Relaxed structures: amorphous La39Hf33Zr28 oxynitride with 43% N

A learned potential made each cell by melting and quenching, and DFT then relaxed it at 0 K.

A cell of the glass, with its volume free (Hf13La15N25O33Zr11), relaxed in r2SCAN+rVV10:
97
Lattice="11.308 0 0 0 11.308 0 0 0 11.308" pbc="T T T"
O 2.66 7.858 0.042
O 8.479 3.803 0.134
O 5.949 8.763 0.101
N 5.457 3.27 0.205
N 0.344 5.997 0.185
La 1.992 10.207 0.33
Hf 4.111 1.627 0.42
N 7.37 0.225 0.476
O 3.569 5.275 0.537
N 9.113 9.222 0.452
Zr 4.493 7.322 0.732
Zr 7.206 2.265 0.836
N 2.119 1.506 0.936
Zr 7.658 7.791 0.904
O 6.24 6.281 1.319
Hf 10.618 7.758 1.388
Hf 5.599 10.435 1.368
Zr 1.848 5.697 1.604
N 10.447 0.643 1.795
O 4.045 9.176 1.942
Hf 0.372 2.389 1.954
Zr 8.762 10.607 2.015
N 4.956 0.993 2.192
N 8.921 7.008 2.391
O 6.981 9.478 2.542
N 1.802 3.949 2.613
La 4.627 4.288 2.612
La 8.08 4.905 2.608
N 3.625 6.681 2.663
N 7.542 2.432 2.831
O 10.182 3.634 2.82
N 0.789 7.064 2.875
O 1.71 10.335 2.888
N 10.29 9.183 3.011
Zr 2.417 8.307 3.238
La 3.106 0.92 3.736
Hf 11.162 10.908 3.679
Hf 9.243 2.038 3.973
N 6.112 5.356 3.975
N 8.951 0.005 4.155
N 0.264 1.713 4.195
La 5.442 7.563 4.154
Zr 9.214 7.845 4.291
La 0.328 4.754 4.385
La 6.423 0.749 4.594
O 4.561 10.694 4.651
O 9.363 5.858 5.071
O 2.816 8.374 5.145
O 4.867 2.565 5.153
O 7.463 8.273 5.157
O 0.185 10.685 5.745
N 8.356 2.416 5.794
La 6.364 4.408 6.003
O 1.474 3.509 6.06
O 2.556 0.736 6.18
O 9.935 8.22 6.222
Zr 0.702 1.467 6.273
O 0.431 5.936 6.433
N 5.325 6.957 6.606
La 0.909 8.334 6.615
La 9.151 10.687 6.605
La 3.977 10.139 6.797
O 6.753 10.362 6.756
Hf 6.837 8.263 7.146
Hf 9.637 6.197 7.201
La 3.774 2.452 7.36
O 8.116 4.652 7.531
O 10.404 1.282 7.57
Hf 9.004 2.775 7.723
Hf 1.028 4.556 7.812
O 4.757 0.604 8.019
O 1.401 2.517 8.26
Hf 4.158 7.118 8.317
N 8.144 7.191 8.269
O 5.22 4.207 8.353
N 2.509 8.328 8.366
O 5.365 8.836 8.501
N 10.41 4.359 8.581
N 10.986 7.211 8.622
N 8.826 10.071 8.92
N 2.506 5.461 8.96
O 8.024 1.774 9.093
La 6.415 10.93 9.318
La 7.182 5.311 9.656
Zr 9.479 8.242 9.664
Hf 1.332 7.255 9.834
O 3.327 2.531 9.936
O 0.829 0.185 10.025
O 5.056 6.401 10.023
Zr 4.111 4.433 10.098
La 9.714 0.303 10.342
Hf 1.375 2.019 10.253
Zr 10.21 4.836 10.679
N 8.846 6.557 10.914
O 0.196 8.701 10.939
O 4.4 11.096 11.005
O 11.204 2.957 11.237

A cell of the glass, with its volume free (Hf13La15N25O33Zr11), relaxed in r2SCAN+rVV10:
97
Lattice="11.3446 0 0 0 11.3446 0 0 0 11.3446" pbc="T T T"
Hf 3.672 2.96 0.185
N 0.375 0.256 0.405
N 5.592 9.553 0.469
O 4.302 1.049 0.644
La 7.197 3.342 0.64
O 5.704 6.833 0.634
Zr 3.966 8.32 0.728
N 8.462 10.333 0.859
Hf 7.353 8.5 1.044
Zr 2.292 0.101 1.256
Zr 9.416 0.675 1.539
O 9.227 7.481 1.548
N 2.227 2.259 1.814
N 1.85 5.727 1.814
La 6.158 0.052 1.939
O 10.806 2.632 2.009
O 4.838 3.487 2.033
N 7.788 1.712 2.126
La 10.894 9.268 2.129
Hf 0.991 4.005 2.514
O 7.637 4.831 2.457
O 3.643 8.17 2.756
N 1.654 10.434 2.875
La 5.61 5.915 2.964
N 7.016 7.85 3.098
Hf 3.707 2.466 3.31
N 10.082 11.293 3.402
O 4.236 0.466 3.458
La 8.922 3.207 3.564
O 11.075 7.812 3.782
N 10.982 4.758 3.936
La 9.133 6.555 3.922
O 7.203 10.691 3.931
La 1.754 6.749 3.997
La 0.661 0.92 4.205
N 2.234 3.756 4.19
Zr 3.187 9.864 4.191
Zr 6.801 8.915 4.887
Zr 8.849 0.08 5.165
O 4.968 9.531 5.223
O 4.486 2.628 5.296
O 8.008 4.743 5.32
N 7.613 1.772 5.382
O 2.217 8.539 5.407
N 4.868 5.685 5.499
La 5.643 0.518 5.597
N 2.371 11.194 5.623
Zr 0.331 3.96 5.738
N 10.367 2.326 5.859
Hf 3.443 4.235 5.915
O 7.752 7.362 5.995
O 10.792 11.027 6.122
O 1.692 5.697 6.293
N 7.784 10.142 6.392
Hf 8.468 3.103 6.57
Zr 0.97 9.681 6.613
Hf 6.613 5.788 6.656
O 10.668 8.244 6.753
N 1.852 2.736 6.879
O 10.462 4.936 7.078
Hf 2.708 0.92 7.309
O 4.689 0.564 7.741
Zr 0.157 6.643 7.659
Hf 10.817 1.113 7.756
La 8.573 8.636 7.933
N 7.274 4.287 7.955
O 3.756 4.451 7.953
La 3.499 6.86 8.116
O 1.514 8.268 8.149
N 8.888 1.85 8.23
N 1.284 11.129 8.164
N 5.9 6.901 8.373
La 5.538 2.824 8.609
Hf 1.988 3.532 8.877
O 1.376 5.556 9.031
O 9.885 10.744 8.995
O 10.034 6.818 9.065
N 0.18 2.521 9.198
La 9.62 4.092 9.256
N 3.338 2.119 9.633
Hf 8.523 0.706 9.846
La 0.682 9.782 10.034
La 4.597 11.079 10.071
O 6.583 1.198 10.181
Hf 6.405 6.129 10.184
O 7.849 7.705 10.51
O 5.296 4.178 10.637
O 3.193 7.007 10.586
O 8.137 5.188 10.769
O 1.892 3.885 11.036
N 9.379 2.058 11.055
Hf 9.657 6.694 11.12
Zr 1.435 6.031 11.222
Zr 0.173 2.238 11.294
O 10.82 5.046 11.269
O 0.135 7.725 11.308
N 2.804 9.907 11.253

A cell of the glass, with its volume free (Hf13La15N25O33Zr11), relaxed in r2SCAN+rVV10:
97
Lattice="11.3785 0 0 0 11.3785 0 0 0 11.3785" pbc="T T T"
O 8.674 6.038 0.02
O 5.168 3.869 0.156
Zr 7.085 4.434 0.173
N 2.409 3.808 0.881
Hf 5.421 7.695 0.889
O 9.929 8.295 0.885
La 11.255 10.929 1.048
N 8.406 3.125 1.051
O 6.036 0.996 1.164
N 11.165 2.181 1.323
N 11.355 5.835 1.45
N 8.829 0.138 1.521
O 6.475 6.025 1.461
O 1.197 8.992 1.669
La 4.127 2.408 1.83
N 7.142 8.622 1.802
Hf 8.423 7.042 1.867
Hf 5.271 10.583 1.933
O 3.381 0.02 2.07
Zr 9.988 4.202 2.065
O 3.727 6.267 2.091
O 4.178 8.816 2.088
Zr 1.945 5.023 2.421
Zr 11.361 7.64 2.447
Hf 7.805 1.792 2.607
O 8.632 5.352 3.044
O 0.516 11.367 3.113
N 6.204 2.939 3.31
Hf 0.003 1.993 3.418
N 9.496 2.62 3.533
O 0.381 4.02 3.462
La 5.329 5.127 3.525
O 9.608 7.975 3.499
O 3.205 3.91 3.621
La 8.332 10.06 3.635
Zr 3.282 7.909 3.742
O 6.068 10.387 3.699
N 1.449 6.891 3.76
Hf 2.477 11.363 4.014
O 7.66 0.948 4.606
N 4.008 1.225 4.614
N 4.619 6.934 4.937
N 2.924 9.617 4.953
N 1.257 1.442 5.092
Hf 5.874 1.986 5.149
La 8.873 3.881 5.387
Hf 0.673 6.097 5.452
Zr 2.844 2.829 5.611
O 10.145 5.802 5.658
La 5.319 10.039 5.837
O 4.845 3.615 5.904
O 7.634 9.517 5.869
O 1.715 4.577 6.069
La 9.285 8.029 6.498
Hf 0.113 0.764 6.738
O 5.743 0.723 6.832
Zr 5.211 6.515 6.908
O 0.654 7.458 6.861
N 10.186 10.5 6.916
N 7.461 2.948 7.008
N 10.229 2.341 7.164
O 7.26 6.639 7.248
La 8.054 0.391 7.258
La 2.311 8.965 7.433
N 4.676 8.302 7.544
N 2.472 2.373 7.696
La 0.505 3.956 8.022
N 1.186 11.033 8.112
La 5.435 3.163 8.267
O 4.364 5.322 8.294
O 9.686 5.239 8.62
Hf 8.744 3.31 8.674
Zr 10.835 9.871 8.857
Zr 2.666 0.809 8.993
N 9.438 8.196 9.02
O 6.717 10.424 9.087
Zr 7.992 6.424 9.163
O 3.608 10.246 9.163
Hf 5.247 8.947 9.41
N 7.191 4.543 9.515
O 4.561 1.453 9.788
N 7.717 1.664 9.779
O 0.89 8.704 9.859
N 10.487 2.852 10.001
O 1.226 4.87 10.017
O 6.687 7.657 10.285
O 10.028 11.028 10.28
Hf 6.098 0.508 10.478
La 10.986 6.68 10.456
La 3.503 5.315 10.556
N 4.005 7.684 10.707
O 1.701 1.082 10.765
La 8.207 9.497 11.05
Zr 9.287 1.651 11.17
Hf 0.884 2.89 11.178
La 2.718 9.474 11.355
N 5.472 9.982 11.358

A cell of the glass, with its volume free (Hf13La16N26O35Zr12), relaxed in r2SCAN+rVV10:
102
Lattice="11.7757 0 0 0 11.7757 0 0 0 11.7757" pbc="T T T"
O 11.178 3.768 0.003
O 6.587 8.324 0.062
N 3.137 0.282 0.431
La 8.853 8.457 0.418
O 7.444 11.389 0.517
La 7.164 2.162 0.722
O 4.593 6.419 0.74
O 1.309 5.316 0.864
N 10.237 10.408 0.931
N 9.297 1.509 1.028
Hf 11.192 5.697 1.294
O 0.467 1.163 1.412
La 5.173 11.051 1.353
La 2.252 7.372 1.463
O 7.641 6.326 1.562
Hf 10.746 2.57 1.748
N 4.24 8.846 1.733
O 1.345 9.682 1.686
Hf 5.943 7.598 2.033
Hf 2.417 1.121 2.148
Zr 11.698 10.938 2.23
N 9.91 4.448 2.386
O 11.477 7.289 2.449
O 6.477 1.196 2.612
La 8.391 11.245 2.818
N 7.158 9.141 2.852
O 3.938 0.099 3.132
Zr 8.345 5.495 3.221
O 2.783 2.62 3.416
O 1.397 0.034 3.583
O 10.81 1.972 3.716
La 2.89 9.837 3.727
N 10.626 10.219 3.87
N 5.862 6.813 3.969
O 7.284 4.022 4.086
Hf 10.945 8.235 4.207
La 5.076 2.058 4.286
N 9.136 7.134 4.407
Zr 7.274 8.191 4.706
N 1.179 7.918 4.889
N 8.536 0.27 5.028
La 1.003 1.993 5.008
La 8.977 2.646 5.107
Zr 5.426 5.736 5.7
O 5.362 0.488 5.917
O 4.84 3.794 5.879
O 2.865 9.999 5.913
Zr 10.383 11.109 5.873
Zr 1.679 6.244 5.985
O 6.76 9.562 6.111
O 0.988 4.297 6.269
O 9.922 4.394 6.253
O 10.703 8.847 6.308
Hf 7.191 11.548 6.495
N 6.969 6.69 6.612
N 3.565 6.283 6.703
La 9.456 6.565 6.847
Zr 1.186 9.191 6.832
O 2.319 1.467 6.863
N 10.876 1.677 6.939
N 0.412 11.037 6.991
O 7.553 1.7 7.469
La 3.077 3.646 7.545
N 9.054 11.023 7.486
La 3.821 11.325 7.454
O 1.034 7.156 7.639
Hf 11.179 3.758 7.765
La 6.589 8.309 8.229
Hf 0.699 0.886 8.326
O 6.153 10.995 8.339
Hf 9.402 1.168 8.409
O 2.647 9.23 8.385
O 8.83 7.972 8.597
N 10.791 5.536 8.803
Zr 3.02 7.214 8.809
Zr 9.931 9.712 8.801
O 9.574 3.136 8.942
N 0.939 2.882 9.044
N 4.545 2.928 9.131
Zr 6.45 2.35 9.227
O 2.419 0.227 9.381
O 11.714 8.855 9.435
N 10.885 0.147 9.649
N 4.9 7.027 9.582
N 2.048 5.554 9.739
Hf 0.148 6.864 9.81
O 8.117 1.057 10.086
N 8.621 10.075 10.321
Zr 6.723 11.078 10.311
O 6.923 3.865 10.512
La 9.276 4.755 10.476
Zr 3.589 1.457 10.611
O 4.908 10.141 10.674
N 5.636 1.135 10.793
Hf 1.252 3.976 10.784
La 4.671 4.904 10.811
La 1.635 10.197 10.8
N 2.486 8.059 10.963
Hf 4.604 8.249 11.273
Hf 9.576 11.736 11.333
N 10.573 6.667 11.396
O 2.93 3.186 11.536

A cell of the glass, with its volume free (Hf14La16N26O35Zr11), relaxed in r2SCAN+rVV10:
102
Lattice="11.5417 0 0 0 11.5417 0 0 0 11.5417" pbc="T T T"
Hf 4.538 2.677 0.064
N 10.029 6.535 0.12
O 2.001 10.937 0.093
N 2.226 8.079 0.191
La 1.226 3.299 0.423
Zr 6.62 5.759 0.442
N 1.04 5.601 0.821
La 8.803 8.533 0.88
N 5.079 0.883 1.097
Hf 9.777 1.046 1.115
N 10.257 3.225 1.146
N 5.916 3.901 1.062
O 8.495 10.942 1.121
Hf 7.951 3.263 1.389
Zr 3.089 0.553 1.587
O 3.147 2.833 1.746
Hf 10.44 5.245 1.719
O 3.692 6.183 1.705
La 0.523 9.966 1.657
N 6.891 7.349 1.876
La 4.756 8.448 1.872
N 8.398 5.077 2.236
O 3.364 10.219 2.28
Hf 1.733 6.628 2.623
O 10.748 0.349 2.734
N 7.88 1.72 2.737
O 10.183 9.096 2.757
Hf 6.023 0.888 2.865
La 4.304 4.353 3.24
N 11.469 5.893 3.432
N 1.451 8.552 3.401
N 2.349 0.541 3.624
Zr 7.599 6.383 3.615
O 6.236 10.568 3.602
La 8.729 10.617 3.774
N 5.134 2.102 4.225
N 2.607 5.677 4.199
Zr 2.598 10.049 4.286
O 4.243 8.722 4.411
O 5.716 5.987 4.451
La 0.088 1.256 4.771
N 8.575 7.833 4.775
La 11.111 7.991 4.793
O 1.992 2.911 4.973
Zr 0.965 4.73 5.131
Hf 3.454 1.48 5.181
La 7.614 2.521 5.186
O 9.373 0.721 5.332
O 10.811 3.442 5.549
N 7.961 4.745 5.47
Hf 5.58 9.771 5.486
O 1.222 10.815 5.783
O 7.517 10.265 5.93
La 3.516 6.919 6.062
O 11.005 6.091 6.238
N 4.024 10.97 6.171
Zr 6.49 5.91 6.416
N 6.049 8.07 6.648
Hf 8.171 8.405 6.627
N 1.471 8.135 6.701
Zr 9.599 4.582 6.771
N 1.941 5.247 6.915
O 6.343 1.565 7.144
O 3.542 1.974 7.176
O 9.689 9.5 7.399
La 8.402 0.275 7.51
N 5.163 4.992 7.564
O 8.236 6.471 7.62
Hf 2.068 9.918 7.552
N 8.797 2.901 7.811
Zr 0.681 6.591 7.831
Zr 4.789 0.507 8.002
La 2.872 3.813 8.382
O 6.277 10.784 8.645
O 10.452 5.06 8.722
N 3.444 8.736 8.716
La 6.639 3.521 8.79
O 0.576 10.48 8.892
O 3.026 11.373 9.049
O 10.983 7.638 9.197
La 5.788 8.254 9.192
O 0.853 2.487 9.44
Hf 10.11 9.589 9.409
O 9.239 11.393 9.596
O 1.656 6.14 9.705
Zr 9.097 6.449 9.689
O 5.266 1.859 9.825
La 10.007 2.959 9.808
Zr 1.318 0.587 10.029
N 8.365 8.449 9.963
N 7.79 5.028 10.451
Hf 3.195 9.579 10.557
O 3.379 4.196 10.76
O 5.088 6.587 10.896
La 6.786 11.376 10.928
Hf 0.378 7.224 11.026
O 2.739 1.621 11.188
N 5.088 9.579 11.193
O 8.261 1.94 11.338
Hf 3.13 6.187 11.267
O 10.985 9.159 11.31
O 11.312 0.886 11.416

A cell of the glass, with its volume free (Hf13La16N26O33Zr11), relaxed in r2SCAN+rVV10:
99
Lattice="11.4271 0 0 0 11.4271 0 0 0 11.4271" pbc="T T T"
O 7.01 2.823 0.385
N 8.187 7.76 0.397
O 5.57 7.402 0.557
Hf 10.087 6.787 0.832
La 1.093 11.091 1.004
O 3.53 3.359 1.054
O 5.368 9.887 1.106
N 3.476 0.622 1.164
N 0.282 5.509 1.282
La 9.086 3.286 1.384
La 4.787 5.239 1.381
N 2.595 9.377 1.401
O 7.857 10.476 1.394
N 10.819 8.576 1.515
N 11.089 1.877 1.718
Zr 6.8 8.503 1.727
O 8.743 5.552 1.927
La 1.91 7.374 2.252
O 5.995 1.237 2.638
Hf 4.058 2.011 2.572
Hf 4.032 10.257 2.557
La 0.819 3.845 3.065
O 3.038 5.551 3.072
Zr 7.618 11.284 3.23
O 5.221 3.761 3.258
O 6.567 7.136 3.314
O 0.551 10.837 3.387
Hf 10.503 0.943 3.476
N 8.57 1.865 3.492
Zr 10.674 9.119 3.462
Hf 8.353 6.078 3.795
O 3.677 8.628 3.831
O 2.725 2.777 3.917
O 3.828 0.289 4.032
N 6.151 9.986 4.012
Zr 6.84 2.84 4.133
O 10.253 4.928 4.194
O 0.719 7.774 4.248
N 9.326 10.567 4.156
N 9.482 7.621 4.528
N 11.358 2.173 4.773
N 7.593 4.628 5.026
La 3.773 4.735 5.037
Zr 5.482 8.181 5.033
La 1.923 0.959 5.316
Zr 10.985 6.425 5.419
Zr 5.363 11.364 5.668
N 6.351 1.824 5.761
O 1.19 4.992 5.816
O 4.086 6.835 5.93
La 2.325 8.511 5.906
La 9.674 3.192 5.954
N 6.965 7.665 6.444
La 8.894 9.253 6.413
N 4.515 9.606 6.626
N 1.512 10.597 6.784
N 3.968 0.986 6.915
Zr 7.359 5.723 6.892
O 9.558 5.664 6.92
O 0.248 7.66 6.861
N 7.141 10.789 7.067
O 5.578 4.687 7.165
Zr 5.206 2.594 7.469
O 3.234 3.664 7.473
Hf 1.364 4.295 7.712
N 10.083 0.717 7.829
O 7.69 2.854 8.042
Hf 8.095 0.861 8.113
O 10.886 3.704 8.066
Hf 3.235 10.887 8.092
Zr 5.982 9.411 8.197
Hf 0.249 10.831 8.409
O 10.416 9.21 8.58
La 4.158 5.759 8.712
N 1.692 5.973 8.698
Hf 0.513 7.781 8.829
N 7.757 5.662 9.01
Hf 9.726 5.205 9.068
O 1.815 0.694 9.156
O 5.229 7.66 9.218
N 1.895 9.183 9.163
O 7.623 8.731 9.324
N 5.406 2.379 9.486
N 4.819 10.562 9.468
La 10.836 2.049 9.926
O 8.077 0.417 10.047
O 1.398 3.54 10.005
Hf 7.066 3.676 9.978
N 10.81 6.589 10.261
Hf 6.913 7.069 10.314
N 9.273 3.766 10.432
La 3.234 2.066 10.546
O 5.745 5.165 10.547
O 11.106 11.17 10.497
La 9.217 9.771 10.754
Zr 1.207 5.386 10.884
La 3.743 8.822 10.853
La 6.147 0.522 11.421
O 2.901 6.334 11.378
